Relaxed structures from a DFT study of these cases:
- (cyclopentadienyl)trimethoxohafnium adsorbed on hydroxylated monoclinic ZrO2(-111), with 4.5 bridging OH per nm²
- the reaction O-H* + HfCp(OMe)3 → O-Hf(OMe)3* + CpH (HfCp(OMe)3 = (cyclopentadienyl)trimethoxohafnium) on hydroxylated monoclinic ZrO2(-111), with 4.5 bridging OH per nm²
- the reaction O-H* + HfCp(OMe)3 → O-Hf(C5H5)(OMe)2* + MeOH (HfCp(OMe)3 = (cyclopentadienyl)trimethoxohafnium) on hydroxylated monoclinic ZrO2(-111), with 4.5 bridging OH per nm²
- the reaction HfCp(OMe)3 → Hf(C5H5)(OMe)2* + OMe* (with one of the surface's OH pulled off it and onto the Hf; HfCp(OMe)3 = (cyclopentadienyl)trimethoxohafnium) on hydroxylated monoclinic ZrO2(-111), with 4.5 bridging OH per nm²

They can include metastable forms and reference structures, such as a clean host or a free molecule. Learned potentials proposed many of the starting structures, and made any amorphous part.

A slab (H12O78Zr36), relaxed in r2SCAN+rVV10 with the first 45 atoms held:
126
Lattice="11.9703 0 0 -4.9808 11.1149 0 0 0 32.5" pbc="T T F"
H 0.136 2.003 6.001
H 6.455 5.707 6.001
H 0.808 9.414 6
H 7.439 2.71 6.131
H 1.79 6.416 6.131
H -3.862 10.115 6.135
O -0.314 2.757 6.399
O 6.005 6.461 6.4
O 0.357 10.167 6.4
O 7.946 3.331 6.665
O 2.297 7.037 6.664
O -3.355 10.739 6.665
O 10.665 0.424 7.316
O 5.014 4.129 7.315
O -0.636 7.834 7.316
O 4.15 0.677 7.63
O 8.146 0.699 7.563
Zr 9.684 2.355 7.648
O -1.501 4.382 7.631
O 2.496 4.404 7.561
Zr 4.033 6.059 7.648
O -3.154 8.109 7.562
O 4.819 8.087 7.63
Zr -1.617 9.764 7.648
Zr 3.741 2.632 8.046
Zr -1.91 6.337 8.046
Zr 4.411 10.042 8.046
Zr 6.226 0.108 8.101
Zr 0.575 3.813 8.1
Zr 6.894 7.518 8.101
O 1.75 2.014 8.175
O 8.07 5.719 8.178
O 2.42 9.424 8.178
Zr 0.501 0.4 8.405
Zr 6.821 4.106 8.405
Zr 1.17 7.811 8.405
O 5.89 2.14 8.743
O 0.24 5.845 8.743
O 6.559 9.55 8.743
O -0.659 2.231 9.026
O 5.661 5.936 9.027
O 0.01 9.641 9.027
O 8.57 3.07 9.241
O 2.919 6.775 9.241
O -2.731 10.48 9.24
O 3.789 2.998 9.998
O -1.848 6.724 9.991
O 4.458 10.421 9.981
O 6.678 0.198 10.307
O 1.04 3.893 10.334
O 7.348 7.588 10.304
O 0.247 0.324 10.54
O 6.563 4.019 10.547
O 0.914 7.718 10.541
Zr 5.554 2.028 10.849
Zr 6.232 9.437 10.839
Zr -0.091 5.737 10.858
O 4.241 0.462 11.044
O -1.399 4.178 11.03
O 4.92 7.872 11.048
Zr 0.401 9.738 11.124
Zr -0.278 2.336 11.177
Zr 6.042 6.036 11.169
Zr 8.619 3.562 11.26
Zr 2.973 7.247 11.259
Zr -2.694 10.948 11.285
O 9.737 1.743 11.401
O 4.08 5.419 11.404
O -1.543 9.142 11.441
Zr 8.427 0.173 11.575
Zr 2.772 3.851 11.612
Zr -2.879 7.58 11.581
O 1.778 1.845 11.929
O 8.112 5.589 11.889
O 2.462 9.275 11.868
O 7.303 2 12.111
O 1.65 5.694 12.135
O -4.01 9.395 12.06
O 5.233 10.373 12.407
O 4.546 2.889 12.461
O -1.087 6.633 12.455
O 0.505 10.274 13.13
O -0.228 2.801 13.203
O 6.077 6.441 13.19
O 8.982 3.665 13.4
O 3.318 7.36 13.403
O -2.385 11.017 13.492
O 8.1 0.038 13.676
O 2.43 3.724 13.721
O -3.174 7.479 13.689
Zr 7.827 5.482 14.036
Zr 2.232 9.185 14.02
Zr 1.503 1.76 14.078
Zr 7.798 2.091 14.34
Zr 2.102 5.777 14.349
Zr 4.59 3.24 14.406
O 6.596 3.876 14.359
Zr -1.071 7.013 14.4
O 0.934 7.611 14.352
Zr -3.595 9.417 14.445
Zr 5.243 10.653 14.358
O 0.276 0.144 14.534
O 6.359 8.828 14.558
Zr -0.555 10.978 14.645
O 5.855 1.473 14.775
O 9.833 1.517 14.784
Zr -1.348 3.578 14.784
O 0.152 5.216 14.789
O 4.179 5.194 14.781
Zr 4.963 7.237 14.773
O -1.459 9.046 14.955
O 3.329 1.683 15.137
O -2.332 5.505 15.111
O 3.966 9.181 15.147
O 1.053 10 15.734
O 0.356 2.629 15.778
O 6.749 6.37 15.754
O 8.721 3.161 16.041
O 3.045 6.824 16.041
H 7.301 7.04 16.187
H 0.679 9.241 16.195
H 0.124 1.898 16.36
H 8.279 3.914 16.45
H 2.646 7.594 16.459
O -3.648 9.18 16.451
H 7.492 9.338 16.907

A slab (C7H22HfO80Zr36), relaxed in r2SCAN+rVV10 with the first 45 atoms held:
146
Lattice="11.9703 0 0 -4.9808 11.1149 0 0 0 32.5" pbc="T T F"
H 0.136 2.003 6.001
H 6.455 5.707 6.001
H 0.808 9.414 6
H 7.439 2.71 6.131
H 1.79 6.416 6.131
H -3.862 10.115 6.135
O -0.314 2.757 6.399
O 6.005 6.461 6.4
O 0.357 10.167 6.4
O 7.946 3.331 6.665
O 2.297 7.037 6.664
O -3.355 10.739 6.665
O 10.665 0.424 7.316
O 5.014 4.129 7.315
O -0.636 7.834 7.316
O 4.15 0.677 7.63
O 8.146 0.699 7.563
Zr 9.684 2.355 7.648
O -1.501 4.382 7.631
O 2.496 4.404 7.561
Zr 4.033 6.059 7.648
O -3.154 8.109 7.562
O 4.819 8.087 7.63
Zr -1.617 9.764 7.648
Zr 3.741 2.632 8.046
Zr -1.91 6.337 8.046
Zr 4.411 10.042 8.046
Zr 6.226 0.108 8.101
Zr 0.575 3.813 8.1
Zr 6.894 7.518 8.101
O 1.75 2.014 8.175
O 8.07 5.719 8.178
O 2.42 9.424 8.178
Zr 0.501 0.4 8.405
Zr 6.821 4.106 8.405
Zr 1.17 7.811 8.405
O 5.89 2.14 8.743
O 0.24 5.845 8.743
O 6.559 9.55 8.743
O -0.659 2.231 9.026
O 5.661 5.936 9.027
O 0.01 9.641 9.027
O 8.57 3.07 9.241
O 2.919 6.775 9.241
O -2.731 10.48 9.24
O 3.792 3.011 9.978
O -1.861 6.695 9.993
O 4.468 10.432 9.993
O 6.687 0.18 10.313
O 1.022 3.903 10.307
O 7.353 7.589 10.335
O 0.242 0.317 10.543
O 6.57 4.022 10.542
O 0.916 7.729 10.545
Zr 5.568 2.025 10.84
Zr -0.094 5.734 10.841
Zr 6.212 9.454 10.876
O 4.253 0.468 11.035
O 4.917 7.874 11.025
O -1.405 4.166 11.073
Zr -0.269 2.334 11.162
Zr 6.04 6.034 11.164
Zr 0.394 9.749 11.165
Zr -2.679 10.964 11.245
Zr 8.617 3.526 11.289
Zr 2.969 7.268 11.255
O 9.758 1.728 11.443
O 4.081 5.447 11.39
O -1.569 9.13 11.395
Zr 8.45 0.153 11.606
Zr 2.776 3.877 11.565
Zr -2.879 7.566 11.587
O 1.793 1.878 11.857
O 8.106 5.535 11.929
O 2.459 9.297 11.901
O 7.299 1.98 12.078
O 1.64 5.7 12.109
O -3.993 9.411 12.103
O 4.558 2.97 12.402
O -1.091 6.617 12.44
O 5.219 10.299 12.474
O -0.205 2.806 13.199
O 6.078 6.476 13.196
O 0.418 10.15 13.188
O 3.313 7.341 13.383
O -2.306 11.073 13.385
O 8.933 3.579 13.545
O 8.169 0.081 13.731
O 2.443 3.75 13.67
O -3.224 7.46 13.681
Zr 1.544 1.763 14.006
Zr 2.171 9.193 14.027
Zr 7.814 5.455 14.055
O 0.244 0.185 14.218
Zr 2.142 5.796 14.316
O 0.944 7.595 14.348
Zr -3.56 9.497 14.295
Zr 7.639 2.009 14.415
Zr 4.555 3.247 14.354
Zr -1.063 7 14.37
O 5.668 1.42 14.476
O 6.579 3.852 14.509
Zr 5.274 10.681 14.506
Zr -1.223 3.643 14.766
O 4.171 5.229 14.776
Zr 4.956 7.239 14.768
O -1.488 8.926 14.814
O 6.495 8.9 14.8
Zr -0.703 10.955 14.768
O 0.197 5.213 14.856
O 9.843 1.653 15.13
O -2.334 5.485 15.065
O 3.983 9.124 15.058
O 3.296 1.78 15.158
O 0.506 2.548 15.723
O 1.098 10.115 15.748
O 6.708 6.338 15.775
O 3.022 6.834 16.047
O -2.726 10.549 16.015
H 1.614 10.842 16.143
H 7.208 7.033 16.215
H 1.018 3.078 16.341
H 1.785 0.19 16.388
O 7.619 1.55 16.399
H 2.561 7.596 16.418
O 5.363 10.872 16.789
O 10.133 3.501 16.911
Hf 9.377 1.566 17.208
H 5.071 8.872 17.215
H -0.926 5.306 17.326
H 6.752 9.453 17.332
C 5.708 9.709 17.523
H 9.288 5.277 17.561
C -1.765 4.698 17.677
H 5.571 9.852 18.591
H -1.608 4.475 18.73
H 6.735 1.361 18.934
C 7.777 1.419 19.202
H 3.416 10.401 19.195
C 8.662 0.327 19.309
H 8.122 3.608 19.316
C 8.516 2.605 19.375
C 9.952 0.843 19.608
C 9.861 2.24 19.648
H 10.855 0.279 19.78
H -1.286 2.904 19.858

A slab (C7H22HfO80Zr36), relaxed in r2SCAN+rVV10 with the first 45 atoms held:
146
Lattice="11.9703 0 0 -4.9808 11.1149 0 0 0 32.5" pbc="T T F"
H 0.136 2.003 6.001
H 6.455 5.707 6.001
H 0.808 9.414 6
H 7.439 2.71 6.131
H 1.79 6.416 6.131
H -3.862 10.115 6.135
O -0.314 2.757 6.399
O 6.005 6.461 6.4
O 0.357 10.167 6.4
O 7.946 3.331 6.665
O 2.297 7.037 6.664
O -3.355 10.739 6.665
O 10.665 0.424 7.316
O 5.014 4.129 7.315
O -0.636 7.834 7.316
O 4.15 0.677 7.63
O 8.146 0.699 7.563
Zr 9.684 2.355 7.648
O -1.501 4.382 7.631
O 2.496 4.404 7.561
Zr 4.033 6.059 7.648
O -3.154 8.109 7.562
O 4.819 8.087 7.63
Zr -1.617 9.764 7.648
Zr 3.741 2.632 8.046
Zr -1.91 6.337 8.046
Zr 4.411 10.042 8.046
Zr 6.226 0.108 8.101
Zr 0.575 3.813 8.1
Zr 6.894 7.518 8.101
O 1.75 2.014 8.175
O 8.07 5.719 8.178
O 2.42 9.424 8.178
Zr 0.501 0.4 8.405
Zr 6.821 4.106 8.405
Zr 1.17 7.811 8.405
O 5.89 2.14 8.743
O 0.24 5.845 8.743
O 6.559 9.55 8.743
O -0.659 2.231 9.026
O 5.661 5.936 9.027
O 0.01 9.641 9.027
O 8.57 3.07 9.241
O 2.919 6.775 9.241
O -2.731 10.48 9.24
O 3.791 3.01 9.978
O -1.862 6.694 9.994
O 4.468 10.431 9.992
O 6.686 0.18 10.312
O 1.022 3.904 10.308
O 7.354 7.59 10.334
O 0.242 0.316 10.543
O 6.57 4.023 10.541
O 0.916 7.728 10.545
Zr 5.567 2.024 10.838
Zr -0.094 5.735 10.843
Zr 6.213 9.453 10.877
O 4.253 0.468 11.043
O 4.916 7.875 11.026
O -1.405 4.166 11.076
Zr -0.27 2.333 11.161
Zr 6.041 6.035 11.163
Zr 0.394 9.748 11.167
Zr -2.68 10.96 11.248
Zr 8.616 3.528 11.288
Zr 2.969 7.268 11.255
O 9.756 1.73 11.442
O 4.079 5.45 11.389
O -1.569 9.128 11.392
Zr 8.449 0.152 11.603
Zr 2.776 3.878 11.565
Zr -2.879 7.565 11.589
O 1.792 1.876 11.858
O 8.105 5.537 11.928
O 2.459 9.295 11.903
O 7.296 1.981 12.079
O 1.641 5.701 12.112
O -3.992 9.407 12.106
O 4.566 2.983 12.397
O -1.089 6.618 12.444
O 5.218 10.306 12.47
O -0.21 2.798 13.198
O 6.084 6.477 13.191
O 0.414 10.138 13.189
O 3.314 7.343 13.388
O -2.314 11.065 13.386
O 8.915 3.589 13.541
O 8.166 0.076 13.725
O 2.443 3.745 13.667
O -3.225 7.45 13.684
Zr 1.539 1.755 14.006
Zr 2.167 9.194 14.034
Zr 7.818 5.468 14.057
O 0.242 0.177 14.235
Zr 4.551 3.239 14.35
Zr 2.145 5.792 14.323
Zr -3.567 9.486 14.308
Zr 7.635 2.008 14.406
Zr -1.062 6.994 14.377
O 0.947 7.591 14.362
O 5.662 1.416 14.455
Zr 5.264 10.679 14.503
O 6.583 3.852 14.58
O 6.471 8.881 14.734
Zr -1.226 3.637 14.765
O 4.171 5.217 14.789
Zr 4.955 7.256 14.759
O -1.488 8.921 14.807
Zr -0.708 10.949 14.768
O 0.202 5.205 14.856
O 9.826 1.66 15.118
O -2.328 5.474 15.07
O 3.972 9.135 15.084
O 3.293 1.779 15.158
O 0.506 2.548 15.72
O 1.092 10.121 15.749
O 6.659 6.322 15.786
O -2.713 10.549 16.013
O 3.036 6.829 16.051
H 1.609 10.85 16.139
H 1.018 3.081 16.334
H 6.373 5.532 16.261
H 1.799 0.189 16.388
O 7.605 1.526 16.384
H 2.586 7.596 16.425
O 5.401 10.906 16.775
O 10.141 3.481 16.912
H 6.152 8.99 16.925
Hf 9.361 1.56 17.203
H -0.809 5.228 17.322
H 9.421 5.284 17.64
C 5.794 9.792 17.57
C -1.66 4.655 17.701
H 4.962 9.423 18.172
H 6.619 10.076 18.229
H -1.463 4.396 18.74
H 6.681 1.592 18.893
H 3.13 10.464 19.131
C 7.72 1.536 19.173
C 8.484 0.354 19.266
H 8.291 3.672 19.345
C 8.577 2.632 19.38
C 9.815 0.723 19.593
C 9.877 2.124 19.654
H 10.638 0.053 19.771
H -1.209 2.699 19.883

A slab (H12O78Zr36), relaxed in r2SCAN+rVV10 with the first 45 atoms held:
126
Lattice="11.9703 0 0 -4.9808 11.1149 0 0 0 32.5" pbc="T T F"
H 0.136 2.003 6.001
H 6.455 5.707 6.001
H 0.808 9.414 6
H 7.439 2.71 6.131
H 1.79 6.416 6.131
H -3.862 10.115 6.135
O -0.314 2.757 6.399
O 6.005 6.461 6.4
O 0.357 10.167 6.4
O 7.946 3.331 6.665
O 2.297 7.037 6.664
O -3.355 10.739 6.665
O 10.665 0.424 7.316
O 5.014 4.129 7.315
O -0.636 7.834 7.316
O 4.15 0.677 7.63
O 8.146 0.699 7.563
Zr 9.684 2.355 7.648
O -1.501 4.382 7.631
O 2.496 4.404 7.561
Zr 4.033 6.059 7.648
O -3.154 8.109 7.562
O 4.819 8.087 7.63
Zr -1.617 9.764 7.648
Zr 3.741 2.632 8.046
Zr -1.91 6.337 8.046
Zr 4.411 10.042 8.046
Zr 6.226 0.108 8.101
Zr 0.575 3.813 8.1
Zr 6.894 7.518 8.101
O 1.75 2.014 8.175
O 8.07 5.719 8.178
O 2.42 9.424 8.178
Zr 0.501 0.4 8.405
Zr 6.821 4.106 8.405
Zr 1.17 7.811 8.405
O 5.89 2.14 8.743
O 0.24 5.845 8.743
O 6.559 9.55 8.743
O -0.659 2.231 9.026
O 5.661 5.936 9.027
O 0.01 9.641 9.027
O 8.57 3.07 9.241
O 2.919 6.775 9.241
O -2.731 10.48 9.24
O 3.8 3.008 9.991
O -1.863 6.7 9.99
O 4.477 10.414 9.983
O 6.681 0.199 10.31
O 1.029 3.903 10.326
O 7.353 7.598 10.322
O 0.238 0.314 10.549
O 6.571 4.021 10.544
O 0.901 7.717 10.54
Zr 5.543 2.035 10.834
Zr -0.088 5.74 10.846
Zr 6.236 9.437 10.855
O 4.246 0.466 11.02
O 4.919 7.873 11.026
O -1.4 4.166 11.052
Zr -0.271 2.335 11.2
Zr 6.036 6.04 11.177
Zr 0.379 9.744 11.165
Zr 8.637 3.569 11.27
Zr 2.968 7.257 11.257
Zr -2.688 10.967 11.261
O 9.73 1.73 11.44
O 4.09 5.431 11.405
O -1.567 9.134 11.408
Zr 8.432 0.136 11.543
Zr 2.775 3.865 11.593
Zr -2.881 7.567 11.59
O 1.807 1.873 11.86
O 8.092 5.566 11.913
O 2.438 9.273 11.859
O 7.298 1.999 12.098
O 1.654 5.702 12.11
O -4.006 9.405 12.11
O -1.12 6.603 12.433
O 5.209 10.303 12.447
O 4.589 2.922 12.454
O -0.209 2.748 13.214
O 6.073 6.5 13.212
O 0.429 10.221 13.187
O 3.335 7.367 13.392
O -2.331 11.063 13.396
O 8.955 3.658 13.496
O 8.078 0.018 13.618
O 2.453 3.748 13.674
O -3.23 7.471 13.684
Zr 1.534 1.767 14.027
Zr 2.177 9.174 14.011
Zr 7.822 5.484 14.069
Zr 7.713 2.02 14.178
O 0.223 0.169 14.258
Zr 2.116 5.788 14.324
O 0.926 7.588 14.257
Zr -3.577 9.5 14.329
Zr 4.601 3.259 14.407
Zr -1.078 6.984 14.372
Zr 5.221 10.72 14.395
O 6.624 3.843 14.482
O 5.836 1.44 14.818
O 0.168 5.227 14.78
O 4.176 5.221 14.795
Zr 4.956 7.268 14.795
O -1.485 8.933 14.8
Zr -0.691 10.939 14.782
Zr -1.267 3.627 14.892
O 6.462 8.922 14.855
O 9.585 1.55 14.977
O 3.353 1.751 15.109
O -2.37 5.516 15.138
O 3.969 9.204 15.108
O 0.508 2.565 15.677
O 6.679 6.321 15.775
O 1.054 9.961 15.756
O 3.003 6.866 16.018
O -2.681 10.56 16.024
H 7.191 6.9 16.348
H 1.57 10.582 16.28
H 1.857 0.195 16.436
H 2.548 7.612 16.426
H 0.502 2.6 16.636
O 10.329 3.512 16.865
H 9.903 4.296 17.22

A slab (C3H20HfO81Zr36), relaxed in r2SCAN+rVV10 with the first 45 atoms held:
141
Lattice="11.9703 0 0 -4.9808 11.1149 0 0 0 32.5" pbc="T T F"
H 0.136 2.003 6.001
H 6.455 5.707 6.001
H 0.808 9.414 6
H 7.439 2.71 6.131
H 1.79 6.416 6.131
H -3.862 10.115 6.135
O -0.314 2.757 6.399
O 6.005 6.461 6.4
O 0.357 10.167 6.4
O 7.946 3.331 6.665
O 2.297 7.037 6.664
O -3.355 10.739 6.665
O 10.665 0.424 7.316
O 5.014 4.129 7.315
O -0.636 7.834 7.316
O 4.15 0.677 7.63
O 8.146 0.699 7.563
Zr 9.684 2.355 7.648
O -1.501 4.382 7.631
O 2.496 4.404 7.561
Zr 4.033 6.059 7.648
O -3.154 8.109 7.562
O 4.819 8.087 7.63
Zr -1.617 9.764 7.648
Zr 3.741 2.632 8.046
Zr -1.91 6.337 8.046
Zr 4.411 10.042 8.046
Zr 6.226 0.108 8.101
Zr 0.575 3.813 8.1
Zr 6.894 7.518 8.101
O 1.75 2.014 8.175
O 8.07 5.719 8.178
O 2.42 9.424 8.178
Zr 0.501 0.4 8.405
Zr 6.821 4.106 8.405
Zr 1.17 7.811 8.405
O 5.89 2.14 8.743
O 0.24 5.845 8.743
O 6.559 9.55 8.743
O -0.659 2.231 9.026
O 5.661 5.936 9.027
O 0.01 9.641 9.027
O 8.57 3.07 9.241
O 2.919 6.775 9.241
O -2.731 10.48 9.24
O 3.799 3.012 9.979
O -1.86 6.697 9.991
O 4.47 10.426 9.991
O 6.692 0.191 10.319
O 1.021 3.906 10.315
O 7.353 7.593 10.328
O 0.237 0.316 10.547
O 6.572 4.019 10.545
O 0.911 7.726 10.541
Zr 5.56 2.026 10.833
Zr -0.092 5.739 10.844
Zr 6.219 9.448 10.872
O 4.252 0.467 11.022
O 4.919 7.87 11.02
O -1.405 4.167 11.066
Zr -0.274 2.337 11.191
Zr 6.041 6.038 11.171
Zr 0.39 9.747 11.163
Zr -2.683 10.964 11.245
Zr 8.627 3.548 11.282
Zr 2.971 7.262 11.253
O 4.087 5.44 11.398
O -1.566 9.132 11.395
O 9.741 1.729 11.451
Zr 8.453 0.135 11.595
Zr 2.773 3.874 11.565
Zr -2.879 7.568 11.584
O 1.801 1.878 11.844
O 8.103 5.552 11.918
O 2.452 9.282 11.885
O 7.296 1.991 12.107
O 1.648 5.707 12.106
O -3.995 9.407 12.1
O 4.561 2.942 12.408
O -1.099 6.617 12.44
O 5.204 10.278 12.472
O -0.208 2.779 13.216
O 6.08 6.489 13.206
O 0.424 10.172 13.184
O 3.329 7.35 13.389
O -2.309 11.066 13.377
O 8.941 3.635 13.534
O 8.119 0.046 13.707
O 2.451 3.752 13.659
O -3.225 7.469 13.675
Zr 1.535 1.76 13.994
Zr 2.18 9.182 14.017
Zr 7.828 5.476 14.06
O 0.235 0.166 14.19
Zr 7.655 2.038 14.27
Zr 2.143 5.796 14.314
O 0.944 7.598 14.319
Zr -3.571 9.496 14.303
Zr 4.555 3.25 14.354
Zr -1.066 7.007 14.375
O 6.58 3.853 14.457
Zr 5.266 10.662 14.499
O 5.717 1.428 14.579
O 0.198 5.235 14.817
O 4.175 5.22 14.783
Zr 4.96 7.239 14.789
O -1.49 8.938 14.811
O 6.488 8.888 14.829
Zr -0.709 10.95 14.756
Zr -1.212 3.697 14.864
O 9.682 1.596 15.016
O 3.311 1.768 15.137
O -2.345 5.529 15.105
O 3.975 9.133 15.103
O 0.543 2.532 15.684
O 6.688 6.298 15.784
O 1.071 10.05 15.756
O 3.02 6.829 16.043
O -2.735 10.56 16.011
H 1.602 10.717 16.209
H 7.21 6.898 16.327
H 1.771 0.201 16.375
H 2.562 7.588 16.422
O 7.61 1.929 16.521
H 0.91 2.91 16.485
O 5.522 11.009 16.746
O 10.335 3.438 16.838
Hf 9.572 1.716 17.125
H 5.632 1.888 17.119
H 6.397 3.501 17.11
C 6.552 2.44 17.33
H 5.229 9.12 17.533
H 6.914 9.697 17.521
C 5.873 9.995 17.674
H 6.803 2.325 18.387
H 5.751 10.358 18.698
O 9.27 1.465 19.023
C 9.024 1.238 20.375
H 7.956 1.338 20.599
H 9.334 0.228 20.665
H 9.57 1.957 20.994

A slab (C3H20HfO81Zr36), relaxed in r2SCAN+rVV10 with the first 45 atoms held:
141
Lattice="11.9703 0 0 -4.9808 11.1149 0 0 0 32.5" pbc="T T F"
H 0.136 2.003 6.001
H 6.455 5.707 6.001
H 0.808 9.414 6
H 7.439 2.71 6.131
H 1.79 6.416 6.131
H -3.862 10.115 6.135
O -0.314 2.757 6.399
O 6.005 6.461 6.4
O 0.357 10.167 6.4
O 7.946 3.331 6.665
O 2.297 7.037 6.664
O -3.355 10.739 6.665
O 10.665 0.424 7.316
O 5.014 4.129 7.315
O -0.636 7.834 7.316
O 4.15 0.677 7.63
O 8.146 0.699 7.563
Zr 9.684 2.355 7.648
O -1.501 4.382 7.631
O 2.496 4.404 7.561
Zr 4.033 6.059 7.648
O -3.154 8.109 7.562
O 4.819 8.087 7.63
Zr -1.617 9.764 7.648
Zr 3.741 2.632 8.046
Zr -1.91 6.337 8.046
Zr 4.411 10.042 8.046
Zr 6.226 0.108 8.101
Zr 0.575 3.813 8.1
Zr 6.894 7.518 8.101
O 1.75 2.014 8.175
O 8.07 5.719 8.178
O 2.42 9.424 8.178
Zr 0.501 0.4 8.405
Zr 6.821 4.106 8.405
Zr 1.17 7.811 8.405
O 5.89 2.14 8.743
O 0.24 5.845 8.743
O 6.559 9.55 8.743
O -0.659 2.231 9.026
O 5.661 5.936 9.027
O 0.01 9.641 9.027
O 8.57 3.07 9.241
O 2.919 6.775 9.241
O -2.731 10.48 9.24
O 3.799 3.013 9.979
O -1.86 6.697 9.991
O 4.47 10.426 9.991
O 6.692 0.191 10.319
O 1.021 3.906 10.315
O 7.353 7.593 10.328
O 0.237 0.316 10.547
O 6.572 4.019 10.545
O 0.911 7.725 10.541
Zr 5.56 2.026 10.834
Zr -0.091 5.74 10.844
Zr 6.22 9.449 10.872
O 4.252 0.467 11.022
O 4.919 7.87 11.02
O -1.405 4.167 11.066
Zr -0.274 2.337 11.191
Zr 6.041 6.038 11.171
Zr 0.39 9.747 11.163
Zr -2.683 10.964 11.245
Zr 8.628 3.548 11.281
Zr 2.972 7.262 11.253
O 4.087 5.44 11.398
O -1.566 9.132 11.395
O 9.741 1.729 11.451
Zr 8.452 0.135 11.595
Zr 2.773 3.874 11.565
Zr -2.879 7.568 11.584
O 1.801 1.878 11.845
O 8.102 5.552 11.918
O 2.452 9.283 11.885
O 7.296 1.991 12.107
O 1.648 5.706 12.106
O -3.995 9.407 12.1
O 4.561 2.942 12.409
O -1.099 6.616 12.439
O 5.204 10.278 12.472
O -0.208 2.779 13.216
O 6.081 6.489 13.205
O 0.423 10.171 13.184
O 3.328 7.351 13.388
O -2.308 11.067 13.377
O 8.94 3.635 13.534
O 8.119 0.046 13.707
O 2.451 3.752 13.66
O -3.225 7.469 13.675
Zr 1.536 1.76 13.994
Zr 2.18 9.182 14.017
Zr 7.828 5.475 14.06
O 0.235 0.166 14.191
Zr 7.656 2.038 14.27
Zr 2.142 5.796 14.314
O 0.943 7.598 14.319
Zr -3.571 9.496 14.303
Zr 4.556 3.25 14.355
Zr -1.067 7.007 14.375
O 6.581 3.853 14.461
Zr 5.267 10.661 14.499
O 5.717 1.427 14.579
O 0.199 5.234 14.817
O 4.175 5.221 14.784
Zr 4.96 7.238 14.789
O -1.49 8.938 14.81
O 6.488 8.887 14.829
Zr -0.709 10.949 14.756
Zr -1.212 3.696 14.863
O 9.683 1.595 15.015
O 3.312 1.768 15.137
O -2.345 5.529 15.104
O 3.975 9.132 15.103
O 0.542 2.531 15.685
O 6.688 6.3 15.785
O 1.071 10.049 15.756
O 3.019 6.829 16.042
O -2.732 10.561 16.01
H 1.602 10.718 16.206
H 7.209 6.904 16.323
H 1.775 0.202 16.376
H 2.561 7.588 16.422
O 7.611 1.924 16.524
H 0.913 2.916 16.481
O 5.52 11.007 16.747
O 10.333 3.437 16.837
Hf 9.573 1.714 17.124
H 5.628 1.894 17.107
H 6.412 3.498 17.133
C 6.554 2.432 17.335
H 5.23 9.113 17.523
H 6.912 9.698 17.53
C 5.868 9.991 17.674
H 6.795 2.294 18.391
H 5.734 10.348 18.699
O 9.281 1.47 19.024
C 9.056 1.267 20.383
H 8.004 1.445 20.634
H 9.301 0.239 20.673
H 9.668 1.949 20.983
